Relaxed structures from a DFT study of the reaction H* + H* → H2(g) (recombinative desorption) at the two atoms of the upper terrace's last dimer (Ge-H and Ge-H) on otherwise clean Si(001)-2×1 with rebonded SB steps

They can include metastable forms and reference structures, such as a clean host or a free molecule. Learned potentials proposed many of the starting structures, and made any amorphous part.

A slab (Ge2H66Si202), relaxed in r2SCAN+rVV10 with the first 128 atoms held:
270
Lattice="15.3748 0 0 0 30.7495 0 0 0 22.5" pbc="T T F"
H 1.922 0.789 6
H 5.766 0.789 6
H 9.609 0.789 6
H 13.453 0.789 6
H 1.922 3.055 6
H 5.766 3.055 6
H 9.609 3.055 6
H 13.453 3.055 6
H 1.922 4.633 6
H 5.766 4.633 6
H 9.609 4.633 6
H 13.453 4.633 6
H 1.922 6.899 6
H 5.766 6.899 6
H 9.609 6.899 6
H 13.453 6.899 6
H 1.922 8.476 6
H 5.766 8.476 6
H 9.609 8.476 6
H 13.453 8.476 6
H 1.922 10.742 6
H 5.766 10.742 6
H 9.609 10.742 6
H 13.453 10.742 6
H 1.922 12.32 6
H 5.766 12.32 6
H 9.609 12.32 6
H 13.453 12.32 6
H 1.922 14.586 6
H 5.766 14.586 6
H 9.609 14.586 6
H 13.453 14.586 6
H 1.922 16.164 6
H 5.766 16.164 6
H 9.609 16.164 6
H 13.453 16.164 6
H 1.922 18.43 6
H 5.766 18.43 6
H 9.609 18.43 6
H 13.453 18.43 6
H 1.922 20.007 6
H 5.766 20.007 6
H 9.609 20.007 6
H 13.453 20.007 6
H 1.922 22.273 6
H 5.766 22.273 6
H 9.609 22.273 6
H 13.453 22.273 6
H 1.922 23.851 6
H 5.766 23.851 6
H 9.609 23.851 6
H 13.453 23.851 6
H 1.922 26.117 6
H 5.766 26.117 6
H 9.609 26.117 6
H 13.453 26.117 6
H 1.922 27.695 6
H 5.766 27.695 6
H 9.609 27.695 6
H 13.453 27.695 6
H 1.922 29.961 6
H 5.766 29.961 6
H 9.609 29.961 6
H 13.453 29.961 6
Si 1.922 1.922 6.968
Si 5.766 1.922 6.968
Si 9.609 1.922 6.968
Si 13.453 1.922 6.968
Si 1.922 5.766 6.968
Si 5.766 5.766 6.968
Si 9.609 5.766 6.968
Si 13.453 5.766 6.968
Si 1.922 9.609 6.968
Si 5.766 9.609 6.968
Si 9.609 9.609 6.968
Si 13.453 9.609 6.968
Si 1.922 13.453 6.968
Si 5.766 13.453 6.968
Si 9.609 13.453 6.968
Si 13.453 13.453 6.968
Si 1.922 17.297 6.968
Si 5.766 17.297 6.968
Si 9.609 17.297 6.968
Si 13.453 17.297 6.968
Si 1.922 21.14 6.968
Si 5.766 21.14 6.968
Si 9.609 21.14 6.968
Si 13.453 21.14 6.968
Si 1.922 24.984 6.968
Si 5.766 24.984 6.968
Si 9.609 24.984 6.968
Si 13.453 24.984 6.968
Si 1.922 28.828 6.968
Si 5.766 28.828 6.968
Si 9.609 28.828 6.968
Si 13.453 28.828 6.968
Si 0 1.922 8.327
Si 3.844 1.922 8.327
Si 7.687 1.922 8.327
Si 11.531 1.922 8.327
Si 0 5.766 8.327
Si 3.844 5.766 8.327
Si 7.687 5.766 8.327
Si 11.531 5.766 8.327
Si 0 9.609 8.327
Si 3.844 9.609 8.327
Si 7.687 9.609 8.327
Si 11.531 9.609 8.327
Si 0 13.453 8.327
Si 3.844 13.453 8.327
Si 7.687 13.453 8.327
Si 11.531 13.453 8.327
Si 0 17.297 8.327
Si 3.844 17.297 8.327
Si 7.687 17.297 8.327
Si 11.531 17.297 8.327
Si 0 21.14 8.327
Si 3.844 21.14 8.327
Si 7.687 21.14 8.327
Si 11.531 21.14 8.327
Si 0 24.984 8.327
Si 3.844 24.984 8.327
Si 7.687 24.984 8.327
Si 11.531 24.984 8.327
Si 0 28.828 8.327
Si 3.844 28.828 8.327
Si 7.687 28.828 8.327
Si 11.531 28.828 8.327
Si -0.001 3.834 9.616
Si 7.687 3.834 9.616
Si 3.842 3.854 9.615
Si 11.53 3.854 9.615
Si 0.001 11.529 9.618
Si 3.882 11.514 9.617
Si 7.682 11.525 9.611
Si 11.563 11.515 9.629
Si 0.013 26.907 9.618
Si 3.891 26.923 9.619
Si 7.702 26.907 9.618
Si 11.579 26.923 9.618
Si 3.855 15.377 9.674
Si 7.661 15.375 9.672
Si 11.551 15.38 9.667
Si 15.345 15.377 9.67
Si 3.871 19.22 9.715
Si 7.659 19.216 9.714
Si 11.559 19.217 9.72
Si 15.341 19.218 9.711
Si 3.851 23.061 9.674
Si 7.651 23.064 9.669
Si 11.538 23.061 9.674
Si 15.339 23.063 9.671
Si 3.838 7.708 9.78
Si 7.687 7.704 9.796
Si 11.532 7.707 9.78
Si 15.37 7.706 9.798
Si 3.84 30.737 9.793
Si 7.685 30.724 9.783
Si 11.528 30.736 9.793
Si 15.372 30.724 9.783
Si 1.921 3.845 10.939
Si 5.764 3.842 10.938
Si 9.609 3.841 10.939
Si 13.451 3.844 10.939
Si 1.946 11.491 10.881
Si 9.608 11.473 10.886
Si 1.955 26.946 10.887
Si 9.644 26.939 10.887
Si 5.792 11.567 10.969
Si 13.482 11.567 10.979
Si 1.91 15.359 10.965
Si 9.61 15.357 10.956
Si 1.915 19.22 11.012
Si 9.606 19.2 11.024
Si 1.905 23.081 10.964
Si 9.589 23.073 10.961
Si 5.804 26.868 10.97
Si 13.49 26.866 10.97
Si 5.754 15.41 11.075
Si 13.442 15.415 11.076
Si 5.747 23.029 11.078
Si 13.434 23.027 11.079
Si 1.922 7.737 11.228
Si 5.756 7.744 11.223
Si 9.618 7.728 11.224
Si 13.442 7.757 11.236
Si 5.766 19.223 11.18
Si 13.455 19.217 11.189
Si 1.91 30.703 11.228
Si 5.768 30.688 11.226
Si 9.598 30.7 11.227
Si 13.455 30.688 11.226
Si 1.923 13.387 12.198
Si 9.627 13.376 12.161
Si 9.613 25.042 12.204
Si 1.926 25.051 12.204
Si 13.409 13.459 12.349
Si 9.607 17.248 12.33
Si 1.901 17.269 12.317
Si 1.9 21.171 12.313
Si 9.587 21.164 12.312
Si 5.735 13.453 12.353
Si 5.734 24.986 12.357
Si 13.423 24.984 12.358
Si 1.812 2.011 12.457
Si 5.866 2.003 12.454
Si 9.501 2.008 12.457
Si 13.554 2.003 12.454
Si 2.029 5.68 12.457
Si 5.655 5.683 12.455
Si 9.719 5.674 12.457
Si 13.343 5.686 12.456
Si 2.004 9.799 12.53
Si 5.653 9.801 12.549
Si 9.727 9.776 12.536
Si 5.765 17.26 12.549
Si 1.998 28.646 12.537
Si 9.686 28.642 12.538
Si 13.337 9.816 12.575
Si 13.456 17.255 12.568
Si 5.774 21.185 12.558
Si 13.462 21.183 12.559
Si 5.661 28.628 12.552
Si 13.348 28.626 12.551
Si 3.841 2.902 13.192
Si 11.529 2.9 13.192
Si 7.685 4.789 13.186
Si 15.371 4.79 13.187
Si 7.703 10.658 13.298
Si 15.365 10.703 13.342
Si 7.68 27.733 13.346
Si 15.368 27.733 13.347
Si 7.74 13.12 13.528
Si 3.801 12.932 13.607
Si 11.454 13.016 13.581
Si 0.028 13.161 13.558
Si 0.037 25.279 13.573
Si 7.724 25.278 13.571
Si 3.803 25.51 13.613
Si 11.489 25.498 13.615
Si 0.103 17.095 13.837
Si 3.743 17.12 13.803
Si 11.433 17.108 13.827
Si 7.784 17.154 13.818
Si 0.106 21.34 13.837
Si 3.743 21.319 13.798
Si 11.427 21.297 13.793
Si 7.792 21.365 13.835
Si 7.682 2.561 13.9
Si 15.369 2.562 13.901
Si 3.843 5.131 13.907
Si 11.532 5.127 13.908
Si 3.812 10.446 13.986
Si 11.503 10.503 14.002
Si 3.813 27.998 13.984
Si 11.501 27.991 13.982
Si 2.869 14.94 14.403
Si 2.875 23.499 14.404
Si 10.56 23.486 14.409
Si 2.91 19.22 14.531
Si 10.651 19.206 14.614
Si 0.689 19.217 14.796
Si 8.425 19.246 14.758
Si 0.647 15.014 15.019
Ge 8.369 15.02 14.977
Ge 10.871 14.972 14.96
Si 0.652 23.42 15.027
Si 8.336 23.429 15.036
H 7.828 14.999 16.417
H 11.367 15.007 16.415

A slab (Ge2H66Si202), relaxed in r2SCAN+rVV10 with the first 128 atoms held:
270
Lattice="15.3748 0 0 0 30.7495 0 0 0 22.5" pbc="T T F"
H 1.922 0.789 6
H 5.766 0.789 6
H 9.609 0.789 6
H 13.453 0.789 6
H 1.922 3.055 6
H 5.766 3.055 6
H 9.609 3.055 6
H 13.453 3.055 6
H 1.922 4.633 6
H 5.766 4.633 6
H 9.609 4.633 6
H 13.453 4.633 6
H 1.922 6.899 6
H 5.766 6.899 6
H 9.609 6.899 6
H 13.453 6.899 6
H 1.922 8.476 6
H 5.766 8.476 6
H 9.609 8.476 6
H 13.453 8.476 6
H 1.922 10.742 6
H 5.766 10.742 6
H 9.609 10.742 6
H 13.453 10.742 6
H 1.922 12.32 6
H 5.766 12.32 6
H 9.609 12.32 6
H 13.453 12.32 6
H 1.922 14.586 6
H 5.766 14.586 6
H 9.609 14.586 6
H 13.453 14.586 6
H 1.922 16.164 6
H 5.766 16.164 6
H 9.609 16.164 6
H 13.453 16.164 6
H 1.922 18.43 6
H 5.766 18.43 6
H 9.609 18.43 6
H 13.453 18.43 6
H 1.922 20.007 6
H 5.766 20.007 6
H 9.609 20.007 6
H 13.453 20.007 6
H 1.922 22.273 6
H 5.766 22.273 6
H 9.609 22.273 6
H 13.453 22.273 6
H 1.922 23.851 6
H 5.766 23.851 6
H 9.609 23.851 6
H 13.453 23.851 6
H 1.922 26.117 6
H 5.766 26.117 6
H 9.609 26.117 6
H 13.453 26.117 6
H 1.922 27.695 6
H 5.766 27.695 6
H 9.609 27.695 6
H 13.453 27.695 6
H 1.922 29.961 6
H 5.766 29.961 6
H 9.609 29.961 6
H 13.453 29.961 6
Si 1.922 1.922 6.968
Si 5.766 1.922 6.968
Si 9.609 1.922 6.968
Si 13.453 1.922 6.968
Si 1.922 5.766 6.968
Si 5.766 5.766 6.968
Si 9.609 5.766 6.968
Si 13.453 5.766 6.968
Si 1.922 9.609 6.968
Si 5.766 9.609 6.968
Si 9.609 9.609 6.968
Si 13.453 9.609 6.968
Si 1.922 13.453 6.968
Si 5.766 13.453 6.968
Si 9.609 13.453 6.968
Si 13.453 13.453 6.968
Si 1.922 17.297 6.968
Si 5.766 17.297 6.968
Si 9.609 17.297 6.968
Si 13.453 17.297 6.968
Si 1.922 21.14 6.968
Si 5.766 21.14 6.968
Si 9.609 21.14 6.968
Si 13.453 21.14 6.968
Si 1.922 24.984 6.968
Si 5.766 24.984 6.968
Si 9.609 24.984 6.968
Si 13.453 24.984 6.968
Si 1.922 28.828 6.968
Si 5.766 28.828 6.968
Si 9.609 28.828 6.968
Si 13.453 28.828 6.968
Si 0 1.922 8.327
Si 3.844 1.922 8.327
Si 7.687 1.922 8.327
Si 11.531 1.922 8.327
Si 0 5.766 8.327
Si 3.844 5.766 8.327
Si 7.687 5.766 8.327
Si 11.531 5.766 8.327
Si 0 9.609 8.327
Si 3.844 9.609 8.327
Si 7.687 9.609 8.327
Si 11.531 9.609 8.327
Si 0 13.453 8.327
Si 3.844 13.453 8.327
Si 7.687 13.453 8.327
Si 11.531 13.453 8.327
Si 0 17.297 8.327
Si 3.844 17.297 8.327
Si 7.687 17.297 8.327
Si 11.531 17.297 8.327
Si 0 21.14 8.327
Si 3.844 21.14 8.327
Si 7.687 21.14 8.327
Si 11.531 21.14 8.327
Si 0 24.984 8.327
Si 3.844 24.984 8.327
Si 7.687 24.984 8.327
Si 11.531 24.984 8.327
Si 0 28.828 8.327
Si 3.844 28.828 8.327
Si 7.687 28.828 8.327
Si 11.531 28.828 8.327
Si 3.845 3.834 9.616
Si 11.532 3.834 9.615
Si 0.002 3.854 9.615
Si 7.689 3.854 9.615
Si 3.843 11.529 9.618
Si 7.655 11.515 9.629
Si 11.537 11.525 9.611
Si 15.337 11.514 9.617
Si 3.83 26.908 9.617
Si 7.639 26.923 9.618
Si 11.517 26.907 9.618
Si 15.327 26.923 9.619
Si 3.875 15.376 9.67
Si 7.668 15.38 9.667
Si 11.559 15.375 9.672
Si 15.364 15.377 9.673
Si 3.876 19.218 9.711
Si 7.658 19.217 9.72
Si 11.558 19.216 9.714
Si 15.346 19.22 9.714
Si 3.88 23.063 9.671
Si 7.681 23.06 9.674
Si 11.569 23.064 9.67
Si 15.368 23.061 9.674
Si 0.005 7.708 9.781
Si 3.849 7.706 9.799
Si 7.686 7.707 9.78
Si 11.531 7.704 9.796
Si 0.004 30.737 9.793
Si 3.846 30.724 9.783
Si 7.691 30.736 9.792
Si 11.534 30.724 9.783
Si 1.923 3.844 10.939
Si 5.767 3.845 10.939
Si 9.61 3.84 10.938
Si 13.455 3.842 10.938
Si 1.898 11.491 10.881
Si 9.61 11.472 10.886
Si 1.889 26.947 10.886
Si 9.575 26.939 10.887
Si 5.736 11.567 10.98
Si 13.426 11.568 10.969
Si 1.935 15.357 10.963
Si 9.61 15.356 10.955
Si 1.926 19.219 11.01
Si 9.612 19.199 11.024
Si 1.94 23.082 10.965
Si 9.63 23.072 10.962
Si 5.727 26.867 10.97
Si 13.414 26.868 10.971
Si 5.777 15.416 11.077
Si 13.465 15.411 11.076
Si 5.784 23.027 11.079
Si 13.472 23.029 11.079
Si 1.922 7.737 11.229
Si 9.601 7.728 11.224
Si 13.463 7.744 11.224
Si 5.776 7.757 11.236
Si 5.762 19.217 11.188
Si 13.451 19.225 11.18
Si 1.933 30.703 11.227
Si 5.763 30.688 11.226
Si 9.62 30.7 11.227
Si 13.451 30.688 11.226
Si 1.92 13.386 12.198
Si 9.592 13.376 12.162
Si 9.604 25.041 12.205
Si 1.917 25.051 12.203
Si 5.809 13.46 12.349
Si 9.613 17.246 12.327
Si 1.942 17.266 12.311
Si 1.943 21.171 12.312
Si 9.632 21.161 12.314
Si 13.483 13.454 12.353
Si 5.794 24.985 12.357
Si 13.484 24.986 12.359
Si 2.032 2.01 12.457
Si 5.665 2.002 12.453
Si 9.718 2.007 12.457
Si 13.353 2.003 12.454
Si 1.816 5.679 12.457
Si 5.876 5.686 12.456
Si 9.5 5.674 12.457
Si 13.563 5.682 12.455
Si 1.839 9.798 12.533
Si 9.492 9.776 12.536
Si 13.566 9.801 12.549
Si 13.455 17.262 12.55
Si 1.844 28.645 12.537
Si 9.531 28.642 12.537
Si 5.882 9.817 12.576
Si 5.762 17.256 12.569
Si 5.755 21.183 12.559
Si 13.446 21.186 12.56
Si 5.869 28.627 12.552
Si 13.557 28.628 12.553
Si 0.003 2.902 13.192
Si 7.69 2.899 13.192
Si 3.848 4.789 13.188
Si 11.534 4.787 13.186
Si 3.853 10.703 13.343
Si 11.516 10.658 13.298
Si 3.85 27.733 13.346
Si 11.537 27.735 13.346
Si 11.479 13.12 13.529
Si 0.043 12.939 13.609
Si 7.765 13.018 13.581
Si 3.815 13.161 13.558
Si 3.806 25.28 13.573
Si 11.493 25.28 13.571
Si 0.042 25.505 13.615
Si 7.728 25.498 13.614
Si 0.106 17.134 13.799
Si 3.738 17.097 13.836
Si 7.789 17.115 13.824
Si 11.435 17.15 13.818
Si 0.104 21.311 13.797
Si 3.738 21.345 13.838
Si 7.791 21.293 13.792
Si 11.428 21.376 13.837
Si 3.85 2.561 13.901
Si 11.537 2.559 13.9
Si 0.001 5.13 13.907
Si 7.687 5.127 13.908
Si 0.031 10.449 13.988
Si 7.715 10.504 14.002
Si 0.031 27.996 13.985
Si 7.717 27.991 13.983
Si 0.969 14.95 14.408
Si 0.972 23.493 14.407
Si 8.65 23.484 14.412
Si 0.921 19.223 14.574
Si 8.548 19.21 14.648
Si 10.776 19.252 14.723
Si 3.146 19.222 14.774
Si 3.193 15.017 15.016
Ge 8.345 14.977 14.958
Ge 10.847 15.019 14.979
Si 3.194 23.421 15.032
Si 10.875 23.434 15.039
H 7.85 15.011 16.414
H 11.388 14.998 16.419

A slab (Ge2H66Si202), relaxed in r2SCAN+rVV10 with the first 128 atoms held:
270
Lattice="15.3748 0 0 0 30.7495 0 0 0 25" pbc="T T F"
H 1.922 0.789 6
H 5.766 0.789 6
H 9.609 0.789 6
H 13.453 0.789 6
H 1.922 3.055 6
H 5.766 3.055 6
H 9.609 3.055 6
H 13.453 3.055 6
H 1.922 4.633 6
H 5.766 4.633 6
H 9.609 4.633 6
H 13.453 4.633 6
H 1.922 6.899 6
H 5.766 6.899 6
H 9.609 6.899 6
H 13.453 6.899 6
H 1.922 8.476 6
H 5.766 8.476 6
H 9.609 8.476 6
H 13.453 8.476 6
H 1.922 10.742 6
H 5.766 10.742 6
H 9.609 10.742 6
H 13.453 10.742 6
H 1.922 12.32 6
H 5.766 12.32 6
H 9.609 12.32 6
H 13.453 12.32 6
H 1.922 14.586 6
H 5.766 14.586 6
H 9.609 14.586 6
H 13.453 14.586 6
H 1.922 16.164 6
H 5.766 16.164 6
H 9.609 16.164 6
H 13.453 16.164 6
H 1.922 18.43 6
H 5.766 18.43 6
H 9.609 18.43 6
H 13.453 18.43 6
H 1.922 20.007 6
H 5.766 20.007 6
H 9.609 20.007 6
H 13.453 20.007 6
H 1.922 22.273 6
H 5.766 22.273 6
H 9.609 22.273 6
H 13.453 22.273 6
H 1.922 23.851 6
H 5.766 23.851 6
H 9.609 23.851 6
H 13.453 23.851 6
H 1.922 26.117 6
H 5.766 26.117 6
H 9.609 26.117 6
H 13.453 26.117 6
H 1.922 27.695 6
H 5.766 27.695 6
H 9.609 27.695 6
H 13.453 27.695 6
H 1.922 29.961 6
H 5.766 29.961 6
H 9.609 29.961 6
H 13.453 29.961 6
Si 1.922 1.922 6.968
Si 5.766 1.922 6.968
Si 9.609 1.922 6.968
Si 13.453 1.922 6.968
Si 1.922 5.766 6.968
Si 5.766 5.766 6.968
Si 9.609 5.766 6.968
Si 13.453 5.766 6.968
Si 1.922 9.609 6.968
Si 5.766 9.609 6.968
Si 9.609 9.609 6.968
Si 13.453 9.609 6.968
Si 1.922 13.453 6.968
Si 5.766 13.453 6.968
Si 9.609 13.453 6.968
Si 13.453 13.453 6.968
Si 1.922 17.297 6.968
Si 5.766 17.297 6.968
Si 9.609 17.297 6.968
Si 13.453 17.297 6.968
Si 1.922 21.14 6.968
Si 5.766 21.14 6.968
Si 9.609 21.14 6.968
Si 13.453 21.14 6.968
Si 1.922 24.984 6.968
Si 5.766 24.984 6.968
Si 9.609 24.984 6.968
Si 13.453 24.984 6.968
Si 1.922 28.828 6.968
Si 5.766 28.828 6.968
Si 9.609 28.828 6.968
Si 13.453 28.828 6.968
Si 0 1.922 8.327
Si 3.844 1.922 8.327
Si 7.687 1.922 8.327
Si 11.531 1.922 8.327
Si 0 5.766 8.327
Si 3.844 5.766 8.327
Si 7.687 5.766 8.327
Si 11.531 5.766 8.327
Si 0 9.609 8.327
Si 3.844 9.609 8.327
Si 7.687 9.609 8.327
Si 11.531 9.609 8.327
Si 0 13.453 8.327
Si 3.844 13.453 8.327
Si 7.687 13.453 8.327
Si 11.531 13.453 8.327
Si 0 17.297 8.327
Si 3.844 17.297 8.327
Si 7.687 17.297 8.327
Si 11.531 17.297 8.327
Si 0 21.14 8.327
Si 3.844 21.14 8.327
Si 7.687 21.14 8.327
Si 11.531 21.14 8.327
Si 0 24.984 8.327
Si 3.844 24.984 8.327
Si 7.687 24.984 8.327
Si 11.531 24.984 8.327
Si 0 28.828 8.327
Si 3.844 28.828 8.327
Si 7.687 28.828 8.327
Si 11.531 28.828 8.327
Si -0.001 3.834 9.616
Si 7.687 3.834 9.616
Si 3.842 3.854 9.614
Si 11.53 3.854 9.615
Si 0.001 11.529 9.618
Si 3.882 11.514 9.617
Si 7.681 11.525 9.611
Si 11.563 11.515 9.629
Si 0.013 26.907 9.618
Si 3.892 26.923 9.619
Si 7.702 26.907 9.618
Si 11.578 26.923 9.618
Si 3.856 15.377 9.674
Si 7.661 15.375 9.672
Si 11.551 15.38 9.666
Si 15.345 15.377 9.67
Si 3.871 19.22 9.715
Si 7.66 19.216 9.714
Si 11.559 19.217 9.72
Si 15.341 19.218 9.711
Si 3.852 23.061 9.674
Si 7.652 23.063 9.67
Si 11.538 23.06 9.673
Si 15.339 23.063 9.671
Si 3.838 7.708 9.781
Si 7.687 7.704 9.796
Si 11.532 7.707 9.78
Si 15.37 7.706 9.798
Si 3.84 30.737 9.793
Si 7.685 30.724 9.783
Si 11.528 30.736 9.793
Si 15.372 30.724 9.783
Si 1.921 3.845 10.939
Si 5.764 3.842 10.938
Si 9.609 3.84 10.939
Si 13.452 3.843 10.939
Si 1.946 11.49 10.881
Si 9.608 11.473 10.886
Si 1.955 26.948 10.886
Si 9.643 26.939 10.888
Si 5.792 11.568 10.969
Si 13.483 11.568 10.98
Si 1.909 15.358 10.964
Si 9.61 15.357 10.955
Si 1.915 19.219 11.011
Si 9.606 19.2 11.025
Si 1.904 23.08 10.964
Si 9.59 23.072 10.962
Si 5.804 26.869 10.971
Si 13.491 26.867 10.97
Si 5.755 15.411 11.076
Si 13.442 15.416 11.076
Si 5.748 23.029 11.079
Si 13.434 23.027 11.079
Si 1.922 7.737 11.229
Si 5.756 7.744 11.224
Si 9.617 7.728 11.224
Si 13.442 7.756 11.236
Si 5.766 19.224 11.18
Si 13.455 19.217 11.188
Si 1.91 30.703 11.227
Si 5.767 30.688 11.226
Si 9.599 30.699 11.227
Si 13.455 30.688 11.226
Si 1.925 13.386 12.198
Si 9.627 13.376 12.161
Si 9.613 25.042 12.204
Si 1.927 25.051 12.203
Si 13.409 13.46 12.349
Si 9.607 17.246 12.328
Si 1.902 17.268 12.315
Si 1.9 21.17 12.313
Si 9.589 21.163 12.315
Si 5.736 13.454 12.353
Si 5.734 24.986 12.357
Si 13.423 24.985 12.357
Si 1.812 2.011 12.457
Si 5.865 2.002 12.453
Si 9.501 2.006 12.457
Si 13.553 2.002 12.454
Si 2.029 5.679 12.457
Si 5.655 5.682 12.455
Si 9.718 5.673 12.457
Si 13.343 5.685 12.456
Si 2.005 9.798 12.532
Si 5.652 9.801 12.55
Si 9.725 9.776 12.535
Si 5.766 17.262 12.55
Si 1.999 28.646 12.537
Si 9.686 28.642 12.538
Si 13.336 9.816 12.575
Si 13.457 17.256 12.568
Si 5.775 21.185 12.559
Si 13.463 21.183 12.559
Si 5.661 28.628 12.553
Si 13.347 28.626 12.553
Si 3.84 2.902 13.191
Si 11.528 2.898 13.194
Si 7.684 4.785 13.184
Si 15.371 4.789 13.187
Si 7.702 10.659 13.299
Si 15.365 10.704 13.34
Si 15.368 27.73 13.343
Si 7.68 27.738 13.352
Si 7.74 13.121 13.529
Si 3.802 12.937 13.609
Si 11.454 13.016 13.581
Si 0.03 13.163 13.557
Si 0.039 25.276 13.572
Si 7.724 25.282 13.57
Si 3.803 25.509 13.615
Si 11.489 25.499 13.613
Si 0.104 17.101 13.836
Si 3.742 17.128 13.801
Si 11.432 17.107 13.825
Si 7.786 17.159 13.818
Si 0.105 21.34 13.837
Si 3.742 21.319 13.795
Si 11.43 21.298 13.795
Si 7.793 21.361 13.837
Si 7.681 2.558 13.9
Si 15.369 2.561 13.901
Si 3.843 5.13 13.908
Si 11.532 5.127 13.907
Si 3.812 10.448 13.988
Si 11.502 10.504 13.999
Si 3.812 28 13.986
Si 11.501 27.992 13.984
Si 2.873 14.946 14.41
Si 2.869 23.501 14.407
Si 10.566 23.485 14.411
Si 2.911 19.224 14.545
Si 10.649 19.206 14.608
Si 0.689 19.221 14.798
Si 8.423 19.247 14.774
Si 0.648 15.019 15.017
Ge 8.368 15.023 14.977
Ge 10.87 14.972 14.96
Si 0.645 23.419 15.038
Si 8.343 23.428 15.025
H 7.828 15 16.417
H 11.367 15.009 16.415
